Relaxed structures from a DFT study of these cases:
- tricarbonyl(trimethylenemethane)ruthenium adsorbed on a full inhibitor layer of 3-hexyne (bound by hexyne + H* → C6H11*; 2.7 per nm²) on amorphous MoO3 with 4.1 OH per nm² (a model of molybdenum's native oxide)
- the reaction Ru(tmm)(CO)3 → Ru(tmm)(CO)2* + CO (Ru(tmm)(CO)3 = tricarbonyl(trimethylenemethane)ruthenium) at a full inhibitor layer of 3-hexyne (bound by hexyne + H* → C6H11*; 2.7 per nm²) on amorphous MoO3 with 4.1 OH per nm² (a model of molybdenum's native oxide)
- the reaction O-H* + Ru(tmm)(CO)3 → O-Ru(CO)3(tmm·H)* (Ru(tmm)(CO)3 = tricarbonyl(trimethylenemethane)ruthenium) at a full inhibitor layer of 3-hexyne (bound by hexyne + H* → C6H11*; 2.7 per nm²) on amorphous MoO3 with 4.1 OH per nm² (a model of molybdenum's native oxide)
- tricarbonyl(trimethylenemethane)ruthenium adsorbed on a full inhibitor layer of 3-hexyne (bound by hexyne + H* → C6H11*; 2.7 per nm²), less one molecule per cell, on amorphous MoO3 with 4.1 OH per nm² (a model of molybdenum's native oxide)
- the reaction O-H* + Ru(tmm)(CO)3 → O-Ru(CO)3(tmm·H)* (Ru(tmm)(CO)3 = tricarbonyl(trimethylenemethane)ruthenium) at a full inhibitor layer of 3-hexyne (bound by hexyne + H* → C6H11*; 2.7 per nm²), less one molecule per cell, on amorphous MoO3 with 4.1 OH per nm² (a model of molybdenum's native oxide)
- the reaction Ru(tmm)(CO)3 → Ru(tmm)(CO)2* + CO (Ru(tmm)(CO)3 = tricarbonyl(trimethylenemethane)ruthenium) at a full inhibitor layer of 3-hexyne (bound by hexyne + H* → C6H11*; 2.7 per nm²), less one molecule per cell, on amorphous MoO3 with 4.1 OH per nm² (a model of molybdenum's native oxide)

They can include metastable forms and reference structures, such as a clean host or a free molecule. Learned potentials proposed many of the starting structures, and made any amorphous part.

A slab (C18H36Mo24O75), relaxed in r2SCAN+rVV10 with the first 43 atoms held:
153
Lattice="13 0 0 -6.5 11.2583 0 0 0 30" pbc="T T F"
O -2.151 4.494 6
O -0.95 9.185 7.229
O 8.567 1.091 7.396
Mo -2.117 4.834 7.626
O -1.539 6.527 7.747
O 6.435 5.624 7.984
O 9.152 5.327 8.115
O -0.499 4.087 8.322
O 10.257 3.019 8.43
O 5.813 8.746 8.506
O 2.169 2.164 8.592
O 3.189 4.625 8.637
Mo -1.074 8.255 8.609
O 0.763 7.199 8.722
Mo 8.963 1.84 8.828
O 2.924 8.847 8.979
O 7.749 3.328 9.081
Mo 7.602 5.463 9.164
O -2.623 8.65 9.317
O 4.824 2.537 9.488
Mo 2.947 3.269 9.6
O 0.022 9.267 9.84
O 9.829 0.616 9.915
O -0.38 1.605 9.937
O 7.693 7.056 9.885
Mo 1.635 8.255 9.87
Mo -0.291 3.282 9.985
O -5.095 9.765 10.029
O 7.378 1.193 10.089
Mo 6.277 8.704 10.109
O -2.503 11.09 10.23
Mo 6.331 2.698 10.397
O 1.331 3.843 10.587
O 6.424 4.612 10.554
O -1.199 6.78 10.633
O 5.244 7.024 10.683
O 5.21 9.742 10.908
Mo -3.538 9.984 10.949
O 9.081 5.018 10.977
O -1.529 3.874 11.064
O 2.178 7.141 11.236
O 3.85 4.557 11.278
O 2.118 9.838 11.312
O 3.029 2.051 11.453
Mo 9.021 0.254 11.626
O 9.063 2.454 11.722
Mo 4.908 5.759 11.886
O -2.701 8.597 11.991
O 5.972 2.443 12.054
Mo 9.656 4.047 12.296
Mo -1.502 7.234 12.255
O 7.188 8.286 12.378
O -4.088 10.891 12.353
O 10.319 0.2 12.671
O 7.53 0.508 12.844
O 0.161 7.732 12.773
O 0.833 2.015 13.031
O -2.141 5.761 12.954
Mo 2.739 1.7 13.134
O 6.108 5.082 13.061
O 3.932 6.69 13.081
Mo 1.988 7.132 13.208
O 11.092 3.117 13.5
O 4.556 0.765 13.596
O 8.592 4.425 13.623
O 3.28 3.102 13.885
Mo 6.281 1.178 13.981
O 1.531 5.698 13.967
Mo 7.121 8.388 14.109
Mo -0.527 2.308 14.267
O 2.238 8.355 14.377
O -1.839 8.037 14.467
O 6.571 2.851 14.634
O 5.781 9.428 14.614
O 6.923 6.754 14.787
O -4.366 8.976 14.822
O 2.167 0.742 14.905
Mo 6.662 4.762 14.92
O 11.981 0.821 15.02
H 2.892 9.658 15.033
H -2.248 10.722 14.96
O 6.558 0.224 15.333
O 3.359 10.447 15.418
O 0.103 3.322 15.488
O 5.2 4.887 15.712
O -2.473 10.375 15.843
Mo -2.604 8.269 15.981
H -0.805 4.538 16.144
H 0.436 6.642 16.051
O 7.861 4.753 16.238
O -3.463 6.753 16.254
Mo 4.97 10.366 16.294
O 9.919 3.057 16.354
H 2.923 6.96 16.374
Mo -4.315 11.084 16.443
O -1.434 5.215 16.489
O -6.048 10.675 16.673
H 1.933 4.673 16.759
Mo 9.804 4.68 16.836
C 0.884 7.166 16.888
O -1.201 8.168 17.127
O 4.851 8.879 17.069
C 2.276 6.768 17.236
H 7.472 7.367 17.326
O -3.846 9.301 17.41
O 11.078 0.282 17.638
O 2.538 0.957 17.635
C 2.34 5.275 17.575
C 0.098 8.024 17.551
H 1.203 10.599 17.65
H 0.015 1.873 17.699
H 3.371 4.961 17.739
H -0.534 10.67 17.908
H 5.322 6.222 17.996
H 2.676 7.366 18.057
C 7.523 7.833 18.304
C 0.411 10.374 18.367
C 11.194 1.309 18.519
C -0.72 2.092 18.468
O 9.632 4.679 18.518
H 1.766 5.063 18.478
C -4.638 8.854 18.473
H 6.633 5.23 18.645
C 0.408 8.887 18.728
H 9.124 1.502 18.834
H -0.285 4.128 18.782
C 5.911 6.012 18.891
H 1.378 8.591 19.13
H 0.563 10.984 19.259
C 10.023 1.37 19.445
H 1.73 2.751 19.447
C -0.394 3.217 19.385
C 6.618 7.275 19.364
H -2.371 10.189 19.416
H -0.337 8.693 19.505
H -4.824 10.68 19.537
H 5.868 8.028 19.638
H 5.237 5.624 19.656
C -4.455 9.662 19.715
H 3.307 10.481 19.671
H 10.109 2.26 20.067
C 0.914 2.959 20.14
H -1.207 3.409 20.085
C -3.001 9.729 20.179
C 9.897 0.11 20.3
H 7.188 7.064 20.275
H -2.617 8.728 20.383
H -5.087 9.234 20.495
H 1.189 3.825 20.746
H 0.812 2.097 20.803
H 9.016 0.163 20.939
H 4.275 11.243 20.937
H -2.914 10.324 21.089

A slab (C18H36Mo24O75), relaxed in r2SCAN+rVV10 with the first 43 atoms held:
153
Lattice="13 0 0 -6.5 11.2583 0 0 0 30" pbc="T T F"
O -2.151 4.494 6
O -0.95 9.185 7.229
O 8.567 1.091 7.396
Mo -2.117 4.834 7.626
O -1.539 6.527 7.747
O 6.435 5.624 7.984
O 9.152 5.327 8.115
O -0.499 4.087 8.322
O 10.257 3.019 8.43
O 5.813 8.746 8.506
O 2.169 2.164 8.592
O 3.189 4.625 8.637
Mo -1.074 8.255 8.609
O 0.763 7.199 8.722
Mo 8.963 1.84 8.828
O 2.924 8.847 8.979
O 7.749 3.328 9.081
Mo 7.602 5.463 9.164
O -2.623 8.65 9.317
O 4.824 2.537 9.488
Mo 2.947 3.269 9.6
O 0.022 9.267 9.84
O 9.829 0.616 9.915
O -0.38 1.605 9.937
O 7.693 7.056 9.885
Mo 1.635 8.255 9.87
Mo -0.291 3.282 9.985
O -5.095 9.765 10.029
O 7.378 1.193 10.089
Mo 6.277 8.704 10.109
O -2.503 11.09 10.23
Mo 6.331 2.698 10.397
O 1.331 3.843 10.587
O 6.424 4.612 10.554
O -1.199 6.78 10.633
O 5.244 7.024 10.683
O 5.21 9.742 10.908
Mo -3.538 9.984 10.949
O 9.081 5.018 10.977
O -1.529 3.874 11.064
O 2.178 7.141 11.236
O 3.85 4.557 11.278
O 2.118 9.838 11.312
O 3.024 2.051 11.47
Mo 9.017 0.258 11.625
O 9.051 2.452 11.728
Mo 4.902 5.763 11.883
O -2.705 8.597 11.985
O 5.969 2.438 12.055
Mo 9.645 4.047 12.309
Mo -1.505 7.237 12.252
O 7.209 8.255 12.346
O -4.09 10.885 12.361
O 10.32 0.209 12.664
O 0.164 7.746 12.774
O 7.522 0.499 12.859
O -2.155 5.773 12.947
Mo 2.711 1.678 13.142
O 0.826 1.984 13.064
O 6.113 5.091 13.056
O 3.925 6.682 13.076
Mo 1.959 7.088 13.202
O 11.09 3.154 13.5
O 4.559 0.734 13.607
O 8.565 4.42 13.621
O 1.499 5.597 13.833
O 3.275 3.057 13.92
Mo 6.268 1.184 13.98
Mo 7.125 8.39 14.072
Mo -0.525 2.367 14.308
O -1.842 8.026 14.427
O 2.236 8.21 14.469
O 5.81 9.481 14.526
O 6.543 2.874 14.629
O 6.897 6.775 14.785
O -4.356 8.958 14.797
Mo 6.632 4.768 14.906
O 2.181 0.698 14.954
H 2.918 9.621 14.954
H -2.222 10.695 15.014
O 11.967 0.9 15.116
O 3.356 10.445 15.297
O 6.556 0.278 15.366
O 0.173 3.386 15.456
O 5.151 4.92 15.655
Mo -2.625 8.218 15.94
O -2.464 10.315 15.88
H 2.343 5.724 16.022
O -3.449 6.707 16.223
Mo 4.95 10.34 16.218
O 7.782 4.774 16.288
H 0.9 9.538 16.255
O 10.544 3.885 16.354
Mo -4.332 11.017 16.468
O -6.067 10.6 16.674
H -0.11 5.705 16.825
O 4.788 8.818 16.916
C 2.052 6.03 17.031
C 0.631 6.487 16.989
O -1.175 7.967 17.05
C 0.2 7.75 17.096
H 7.224 7.516 17.223
C 0.976 9.015 17.214
Mo 9.478 4.75 17.331
H 2.722 6.843 17.316
H 2.028 8.757 17.344
O -3.842 9.196 17.407
H -0.354 2.095 17.547
O 11.031 0.177 17.622
H 1.605 3.998 17.628
O 2.513 0.854 17.694
H 3.275 4.479 17.916
H 5.173 6.261 17.921
C 2.24 4.824 17.952
H -0.524 10.281 18.141
H -1.913 6.488 18.181
C 7.411 7.83 18.246
C 0.504 9.958 18.316
H 1.127 10.853 18.32
C -0.916 2.062 18.476
O 8.883 3.655 18.473
O -2.499 5.797 18.528
C -4.612 8.709 18.468
C 11.186 1.075 18.622
H 6.423 5.214 18.601
C 5.742 6.039 18.825
H -0.377 4.028 19.013
H 1.993 5.067 18.988
C 6.494 7.276 19.299
H 0.561 9.489 19.3
H 9.264 0.94 19.488
C -0.582 3.077 19.513
H -2.071 9.13 19.475
H 3.741 9.881 19.53
H 5.042 5.691 19.586
H 5.765 8.049 19.574
H 1.499 2.458 19.676
H -4.241 10.399 19.682
C 10.303 0.78 19.792
C -4.214 9.307 19.776
H -1.431 3.257 20.176
H 7.055 7.045 20.21
C -2.819 8.866 20.224
C 0.648 2.66 20.329
C 3.984 10.61 20.305
H -2.783 7.786 20.373
H -4.959 9.035 20.526
H 10.511 1.502 20.581
H 5.017 10.436 20.617
H 0.439 1.75 20.896
H 0.932 3.447 21.031
H -2.542 9.356 21.158
H 3.333 10.423 21.16

A slab (C25H42Mo24O78Ru), relaxed in r2SCAN+rVV10 with the first 43 atoms held:
170
Lattice="13 0 0 -6.5 11.2583 0 0 0 32.5" pbc="T T F"
O -2.151 4.494 6
O -0.95 9.185 7.229
O 8.567 1.091 7.396
Mo -2.117 4.834 7.626
O -1.539 6.527 7.747
O 6.435 5.624 7.984
O 9.152 5.327 8.115
O -0.499 4.087 8.322
O 10.257 3.019 8.43
O 5.813 8.746 8.506
O 2.169 2.164 8.592
O 3.189 4.625 8.637
Mo -1.074 8.255 8.609
O 0.763 7.199 8.722
Mo 8.963 1.84 8.828
O 2.924 8.847 8.979
O 7.749 3.328 9.081
Mo 7.602 5.463 9.164
O -2.623 8.65 9.317
O 4.824 2.537 9.488
Mo 2.947 3.269 9.6
O 0.022 9.267 9.84
O 9.829 0.616 9.915
O -0.38 1.605 9.937
O 7.693 7.056 9.885
Mo 1.635 8.255 9.87
Mo -0.291 3.282 9.985
O -5.095 9.765 10.029
O 7.378 1.193 10.089
Mo 6.277 8.704 10.109
O -2.503 11.09 10.23
Mo 6.331 2.698 10.397
O 1.331 3.843 10.587
O 6.424 4.612 10.554
O -1.199 6.78 10.633
O 5.244 7.024 10.683
O 5.21 9.742 10.908
Mo -3.538 9.984 10.949
O 9.081 5.018 10.977
O -1.529 3.874 11.064
O 2.178 7.141 11.236
O 3.85 4.557 11.278
O 2.118 9.838 11.312
O 3.029 2.052 11.45
Mo 9.029 0.254 11.627
O 9.074 2.447 11.72
Mo 4.896 5.767 11.882
O -2.726 8.579 11.97
O 5.968 2.434 12.053
Mo 9.649 4.047 12.305
Mo -1.509 7.235 12.26
O 7.165 8.232 12.392
O -4.095 10.896 12.351
O 10.322 0.192 12.679
O 7.536 0.502 12.848
O 0.172 7.754 12.754
O -2.146 5.753 12.936
Mo 2.738 1.694 13.128
O 0.859 2.056 13.079
O 6.104 5.079 13.058
O 3.928 6.689 13.075
Mo 1.961 7.137 13.206
O 11.077 3.13 13.538
O 4.564 0.707 13.57
O 8.556 4.397 13.613
O 3.346 3.065 13.888
O 1.518 5.668 13.895
Mo 6.266 1.165 13.964
Mo 7.132 8.343 14.122
Mo -0.516 2.359 14.316
O -1.804 8.032 14.381
O 2.271 8.306 14.425
O 6.497 2.86 14.601
O 5.788 9.369 14.633
O 7.005 6.688 14.841
O -4.374 8.992 14.779
O 2.216 0.729 14.925
Mo 6.629 4.755 14.89
H -2.204 10.664 14.93
H 2.948 9.655 15.042
O 12.021 0.839 15.064
O 6.562 0.259 15.347
O 3.412 10.449 15.43
O 0.093 3.37 15.518
O 5.153 4.918 15.645
O -2.426 10.313 15.812
Mo -2.533 8.168 15.946
H 2.34 5.533 16.096
O -3.401 6.73 16.141
O 7.775 4.523 16.305
H 0.987 9.493 16.305
Mo 5.023 10.404 16.294
Mo -4.243 11.015 16.416
O -5.979 10.599 16.656
H -0.086 5.667 16.889
C 0.68 6.427 17.04
O -1.085 7.941 17.048
C 2.085 5.931 17.084
C 0.272 7.698 17.127
O 4.896 8.942 17.117
O 10.508 3.642 17.234
H 7.549 7.259 17.25
H 2.789 6.742 17.287
C 1.065 8.954 17.254
H 2.118 8.694 17.382
O -3.754 9.203 17.383
Mo 8.857 3.696 17.645
O 11.228 0.326 17.683
O 2.611 0.839 17.659
H 5.163 6.516 17.828
O 8.33 2.09 17.851
H 1.543 3.997 17.893
H 3.259 4.38 18.046
C 2.253 4.801 18.1
C 7.573 7.744 18.22
H -0.451 10.172 18.203
C -4.565 8.744 18.411
C 0.588 9.885 18.366
H 1.179 10.802 18.363
H 0.393 1.333 18.499
H 6.212 5.268 18.503
C 5.664 6.184 18.737
H -1.78 5.197 18.766
C 11.51 0.6 18.988
H 2.081 5.156 19.12
O 8.63 4.553 19.207
H -2.757 6.637 19.154
C -0.299 1.121 19.309
C 6.597 7.269 19.255
H 0.666 9.413 19.349
H 3.734 9.408 19.349
H -2.485 10.468 19.308
H 9.46 0.548 19.4
H 4.893 5.939 19.47
C -1.988 5.955 19.518
H -4.937 10.496 19.529
H 5.997 8.117 19.603
H -1.067 6.535 19.656
C -4.413 9.543 19.667
C 10.382 0.249 19.902
C -2.962 9.83 20.05
H 2.034 2.342 20.1
H 7.145 6.909 20.135
H -2.374 8.912 20.124
C 3.82 10.018 20.25
H -1.626 3.418 20.337
H 0.723 3.465 20.426
H -4.935 9.021 20.473
C 0.195 1.372 20.7
H 10.469 0.841 20.816
C 1.184 2.533 20.758
C -2.327 5.379 20.85
H 4.72 9.706 20.784
O 7.557 1.407 20.917
H 2.955 9.811 20.882
C 8.033 2.439 20.97
H -2.917 10.346 21.011
H 0.698 0.471 21.076
C -2.052 4.017 21.135
Ru 8.699 4.228 21.258
H -0.641 1.54 21.386
H -3.473 7.097 21.41
C 6.932 4.929 21.595
C -3.119 6.128 21.743
H 1.561 2.68 21.772
O 5.915 5.297 21.953
H -1.773 3.715 22.139
H -2.992 6.029 22.815
C 8.866 3.856 23.072
O 8.985 3.609 24.184

A slab (C18H36Mo24O75), relaxed in r2SCAN+rVV10 with the first 43 atoms held:
153
Lattice="13 0 0 -6.5 11.2583 0 0 0 30" pbc="T T F"
O -2.151 4.494 6
O -0.95 9.185 7.229
O 8.567 1.091 7.396
Mo -2.117 4.834 7.626
O -1.539 6.527 7.747
O 6.435 5.624 7.984
O 9.152 5.327 8.115
O -0.499 4.087 8.322
O 10.257 3.019 8.43
O 5.813 8.746 8.506
O 2.169 2.164 8.592
O 3.189 4.625 8.637
Mo -1.074 8.255 8.609
O 0.763 7.199 8.722
Mo 8.963 1.84 8.828
O 2.924 8.847 8.979
O 7.749 3.328 9.081
Mo 7.602 5.463 9.164
O -2.623 8.65 9.317
O 4.824 2.537 9.488
Mo 2.947 3.269 9.6
O 0.022 9.267 9.84
O 9.829 0.616 9.915
O -0.38 1.605 9.937
O 7.693 7.056 9.885
Mo 1.635 8.255 9.87
Mo -0.291 3.282 9.985
O -5.095 9.765 10.029
O 7.378 1.193 10.089
Mo 6.277 8.704 10.109
O -2.503 11.09 10.23
Mo 6.331 2.698 10.397
O 1.331 3.843 10.587
O 6.424 4.612 10.554
O -1.199 6.78 10.633
O 5.244 7.024 10.683
O 5.21 9.742 10.908
Mo -3.538 9.984 10.949
O 9.081 5.018 10.977
O -1.529 3.874 11.064
O 2.178 7.141 11.236
O 3.85 4.557 11.278
O 2.118 9.838 11.312
O 3.041 2.052 11.453
Mo 9.016 0.255 11.624
O 9.057 2.457 11.728
Mo 4.914 5.754 11.884
O -2.702 8.601 11.989
O 5.969 2.434 12.052
Mo 9.663 4.047 12.294
Mo -1.496 7.245 12.254
O 7.166 8.264 12.364
O -4.09 10.892 12.35
O 10.323 0.206 12.658
O 0.171 7.736 12.776
O 7.529 0.5 12.855
O 0.837 2.001 13.003
O -2.147 5.782 12.952
Mo 2.741 1.691 13.131
O 6.104 5.066 13.069
O 3.927 6.673 13.079
Mo 1.976 7.078 13.208
O 11.118 3.131 13.475
O 4.551 0.752 13.615
O 8.617 4.428 13.636
O 3.276 3.092 13.89
O 1.489 5.606 13.867
Mo 6.278 1.165 13.993
Mo 7.093 8.377 14.095
Mo -0.523 2.283 14.24
O -1.822 8.114 14.475
O 2.214 8.218 14.467
O 6.568 2.845 14.628
O 5.738 9.398 14.584
O 6.928 6.741 14.786
O -4.402 9.01 14.786
O 2.142 0.736 14.897
Mo 6.666 4.754 14.925
O 11.951 0.788 14.956
H 2.846 9.602 15.011
H -2.25 10.734 15.025
O 3.309 10.423 15.331
O 6.553 0.225 15.355
O 0.122 3.266 15.477
H -0.765 4.649 15.8
O 5.226 4.881 15.753
O -2.512 10.37 15.891
O -1.457 5.325 15.988
Mo -2.66 8.272 15.958
O -3.561 6.762 16.078
H 0.728 7.196 16.138
O 10.019 3.062 16.227
O 7.889 4.71 16.23
H 2.424 5.154 16.205
Mo 4.903 10.369 16.238
Mo -4.376 11.074 16.432
Mo 9.885 4.71 16.609
O -6.113 10.671 16.631
O 4.77 8.89 17.026
C 0.776 7.133 17.22
O -1.373 8.008 17.209
C 2.326 5.166 17.291
H 7.589 7.185 17.288
O -3.957 9.274 17.396
H 2.856 7.237 17.521
O 11.01 0.306 17.561
O 2.451 0.945 17.633
H 1.528 4.471 17.554
H 0.017 1.799 17.747
H 3.261 4.796 17.715
C 2.025 6.578 17.806
C -0.303 7.531 17.907
C 7.467 7.712 18.228
O 9.94 4.808 18.298
C 11.106 1.356 18.421
C -0.766 2.078 18.444
C -4.817 8.823 18.408
H 9.031 1.645 18.518
H -0.363 4.13 18.72
H 7.03 5.036 18.709
H 5.528 7.047 18.697
H 1.98 6.585 18.898
C 9.857 1.514 19.224
C 6.508 7.09 19.188
C -0.462 3.228 19.34
H -5.295 10.693 19.296
H 1.667 2.799 19.434
C -0.504 7.556 19.389
H -2.793 10.449 19.417
H -0.507 9.724 19.531
H 3.039 10.647 19.538
C 6.924 5.673 19.589
H -1.567 7.394 19.587
C -4.836 9.741 19.59
H 9.921 2.433 19.806
H 0.032 6.714 19.833
H 1.05 8.981 19.89
H -1.288 3.429 20.024
C -0.028 8.87 20.012
C 9.585 0.308 20.125
C 0.841 3.011 20.114
H 7.886 5.679 20.104
H 6.377 7.708 20.078
H 6.179 5.223 20.247
C -3.45 10.011 20.169
H 7.514 9.311 20.352
H -2.991 9.089 20.529
H 8.634 0.424 20.646
H 1.097 3.895 20.701
H 0.747 2.163 20.797
H 10.373 0.193 20.871
H -3.514 10.712 21.002
H -0.259 8.905 21.078

A slab (C25H42Mo24O78Ru), relaxed in r2SCAN+rVV10 with the first 43 atoms held:
170
Lattice="13 0 0 -6.5 11.2583 0 0 0 32.5" pbc="T T F"
O -2.151 4.494 6
O -0.95 9.185 7.229
O 8.567 1.091 7.396
Mo -2.117 4.834 7.626
O -1.539 6.527 7.747
O 6.435 5.624 7.984
O 9.152 5.327 8.115
O -0.499 4.087 8.322
O 10.257 3.019 8.43
O 5.813 8.746 8.506
O 2.169 2.164 8.592
O 3.189 4.625 8.637
Mo -1.074 8.255 8.609
O 0.763 7.199 8.722
Mo 8.963 1.84 8.828
O 2.924 8.847 8.979
O 7.749 3.328 9.081
Mo 7.602 5.463 9.164
O -2.623 8.65 9.317
O 4.824 2.537 9.488
Mo 2.947 3.269 9.6
O 0.022 9.267 9.84
O 9.829 0.616 9.915
O -0.38 1.605 9.937
O 7.693 7.056 9.885
Mo 1.635 8.255 9.87
Mo -0.291 3.282 9.985
O -5.095 9.765 10.029
O 7.378 1.193 10.089
Mo 6.277 8.704 10.109
O -2.503 11.09 10.23
Mo 6.331 2.698 10.397
O 1.331 3.843 10.587
O 6.424 4.612 10.554
O -1.199 6.78 10.633
O 5.244 7.024 10.683
O 5.21 9.742 10.908
Mo -3.538 9.984 10.949
O 9.081 5.018 10.977
O -1.529 3.874 11.064
O 2.178 7.141 11.236
O 3.85 4.557 11.278
O 2.118 9.838 11.312
O 3.021 2.013 11.433
Mo 9.016 0.255 11.625
O 9.061 2.457 11.714
Mo 4.904 5.762 11.89
O -2.696 8.601 11.994
O 5.97 2.441 12.054
Mo 9.663 4.045 12.288
Mo -1.492 7.245 12.254
O 7.208 8.315 12.337
O -4.083 10.881 12.365
O 10.314 0.205 12.672
O 0.176 7.751 12.744
O 7.532 0.522 12.855
O -2.139 5.78 12.968
Mo 2.756 1.69 13.122
O 0.847 1.957 13.066
O 6.108 5.087 13.054
O 3.926 6.693 13.085
Mo 1.985 7.143 13.213
O 11.106 3.109 13.466
O 4.556 0.774 13.611
O 8.603 4.423 13.619
O 3.269 3.149 13.777
Mo 6.283 1.198 13.991
O 1.515 5.721 13.98
Mo 7.173 8.42 14.069
Mo -0.523 2.32 14.27
O 2.237 8.382 14.369
O -1.729 8.119 14.484
O 6.559 2.872 14.639
O 5.868 9.488 14.602
O 6.991 6.775 14.729
O -4.298 9.003 14.75
Mo 6.71 4.787 14.912
O 2.266 0.807 15.026
H 2.947 9.641 15.003
H -2.191 10.712 15.041
O 11.99 0.851 15.066
O 6.562 0.246 15.348
O 0.109 3.373 15.448
O 3.404 10.424 15.415
O 5.268 4.978 15.733
O -2.431 10.34 15.909
Mo -2.597 8.243 15.957
H -0.684 4.646 16.112
O -3.452 6.703 16.074
O 10.029 3.107 16.239
O 7.913 4.743 16.217
H 3.229 7.118 16.241
Mo 5.015 10.395 16.286
C 3.518 3.058 16.372
O -1.33 5.283 16.502
Mo -4.253 11.069 16.512
H 0.979 8.829 16.634
O 2.598 3.612 16.718
O -5.999 10.762 16.729
Mo 9.905 4.72 16.752
H 2.119 5.924 16.915
H 7.447 7.229 16.98
O 4.974 8.886 17.023
H 5.816 1.773 17.123
C 2.864 6.677 17.167
O -1.332 8.057 17.237
O -3.931 9.19 17.358
C 0.961 8.196 17.518
O 11.075 0.265 17.655
H 3.697 6.177 17.657
O 2.754 0.795 17.823
H 0.118 1.716 17.833
C 7.376 7.638 17.978
C -0.223 7.739 17.953
C 5.845 2.212 18.111
C 2.253 7.737 18.091
H 6.079 3.269 18.169
H 2.946 8.574 18.202
H -0.861 10.797 18.173
H 5.605 6.545 18.273
C -4.826 8.655 18.298
O 9.703 4.711 18.432
C 11.179 1.346 18.474
C -0.678 2.045 18.49
H 9.115 1.765 18.571
H 0.399 3.8 18.913
C 6.375 7.004 18.897
H 0.186 5.983 19.032
C 5.674 0.024 19.144
H -1.487 6.477 19.09
C -0.465 6.855 19.142
H 2.108 7.3 19.079
C 6.126 1.373 19.221
C 9.935 1.567 19.271
H 7.438 5.141 19.273
Ru 4.071 1.6 19.403
C -0.401 3.217 19.375
H -1.277 3.868 19.433
H 5.864 7.772 19.485
H -4.757 10.386 19.54
C 3.334 3.323 19.614
C -4.709 9.296 19.638
H 2.899 10.738 19.553
H -2.557 9.243 19.697
O 2.995 4.406 19.815
C 6.954 5.942 19.833
H 10.064 2.469 19.87
H -0.682 10.64 20.004
C 9.578 0.372 20.155
C -3.393 8.891 20.3
H 7.442 8.99 20.251
H 6.158 5.51 20.445
H -3.326 7.805 20.38
C 5.88 1.997 20.499
H 7.704 6.368 20.502
C -0.21 7.51 20.501
H 6.115 3.049 20.61
H 0.809 7.887 20.583
H 8.668 0.58 20.719
H -0.887 8.342 20.677
H 0.883 2.138 20.757
C 0.025 2.808 20.788
H 10.381 0.153 20.862
C 3.192 0.89 20.905
H -0.785 2.285 21.301
H -0.364 6.779 21.297
H -3.299 9.322 21.297
H 5.987 1.399 21.397
H 0.3 3.683 21.38
O 2.792 0.541 21.929
